Relaxed crystal structures

RbLaV2O6 (P4/mmm), relaxed in r2SCAN+U:
{"group": "P4/mmm", "cell": {"a": 3.784, "c": 10.635}, "sites": [["La", "1a", 0, 0, 0], ["Rb", "1b", 0, 0, 0.5], ["V", "2h", 0.5, 0.5, 0.21], ["O", "2h", 0.5, 0.5, 0.3628], ["O", "4i", 0, 0.5, 0.1475]]}

BaVO3 (P4mm), relaxed in r2SCAN+U:
{"group": "P4mm", "cell": {"a": 3.968, "c": 4.042}, "sites": [["Ba", "1a", 0, 0, 0], ["V", "1b", 0.5, 0.5, 0.4718], ["O", "1b", 0.5, 0.5, 0.047], ["O", "2c", 0.5, 0, 0.527]]}

Bi2VO5 (I4mm), relaxed in r2SCAN+U:
{"group": "I4mm", "cell": {"a": 3.82, "c": 15.497}, "sites": [["Bi", "2a", 0, 0, 0.672], ["Bi", "2a", 0, 0, 0.3421], ["V", "2a", 0, 0, -0.0186], ["O", "2a", 0, 0, 0.087], ["O", "4b", 0, 0.5, 0.9417], ["O", "4b", 0, 0.5, 0.2458]]}

CaVO3 (P4mm), relaxed in r2SCAN+U:
{"group": "P4mm", "cell": {"a": 3.809, "c": 3.925}, "sites": [["Ca", "1a", 0, 0, 0], ["V", "1b", 0.5, 0.5, 0.5506], ["O", "1b", 0.5, 0.5, 0.1173], ["O", "2c", 0.5, 0, 0.6345]]}

Ca2VO4 (P42/ncm), relaxed in r2SCAN+U:
{"group": "P4_2/ncm", "origin": 2, "cell": {"a": 5.458, "c": 11.368}, "sites": [["Ca", "8i", 0.015, 0.015, 0.1413], ["V", "4c", 0, 0, 0.5], ["O", "4a", 0.75, 0.25, 0], ["O", "4e", 0.25, 0.25, 0.4713], ["O", "8i", 0.0439, 0.0439, 0.6629]]}

Ca2VO4 (P42/ncm), relaxed in HSE06:
{"group": "P4_2/ncm", "origin": 2, "cell": {"a": 5.452, "c": 11.349}, "sites": [["Ca", "8i", 0.0153, 0.0153, 0.1415], ["V", "4c", 0, 0, 0.5], ["O", "4a", 0.75, 0.25, 0], ["O", "4e", 0.25, 0.25, 0.4717], ["O", "8i", 0.0438, 0.0438, 0.662]]}

Cd2VO4 (P42/ncm), relaxed in r2SCAN+U:
{"group": "P4_2/ncm", "origin": 2, "cell": {"a": 5.485, "c": 11.044}, "sites": [["Cd", "8i", 0.0132, 0.0132, 0.1473], ["V", "4c", 0, 0, 0.5], ["O", "4a", 0.75, 0.25, 0], ["O", "4e", 0.25, 0.25, 0.447], ["O", "8i", 0.0672, 0.0672, 0.6622]]}

Ca2VO4 (Pnma), relaxed in r2SCAN+U:
{"group": "Pnma", "cell": {"a": 11.307, "b": 6.728, "c": 5.341}, "sites": [["Ca", "4a", 0, 0, 0], ["Ca", "4c", 0.2807, 0.25, 0.9894], ["V", "4c", 0.1002, 0.25, 0.4332], ["O", "4c", 0.0897, 0.25, 0.7647], ["O", "4c", 0.4539, 0.25, 0.2129], ["O", "8d", 0.1661, 0.044, 0.2709]]}

Ca2VO4 (P21/c), relaxed in r2SCAN+U:
{"group": "P2_1/n", "cell": {"a": 5.78, "b": 6.994, "c": 9.277, "beta": 98.73}, "sites": [["Ca", "4e", 0.2838, 0.3486, 0.5609], ["Ca", "4e", 0.2987, 1.001, 0.295], ["V", "4e", 0.22, 0.7823, 0.5843], ["O", "4e", 0.3021, 0.0198, 0.5616], ["O", "4e", -0.0044, 0.7685, 0.6988], ["O", "4e", 0.4949, 0.6552, 0.6308], ["O", "4e", 0.1165, 0.6474, 0.4223]]}
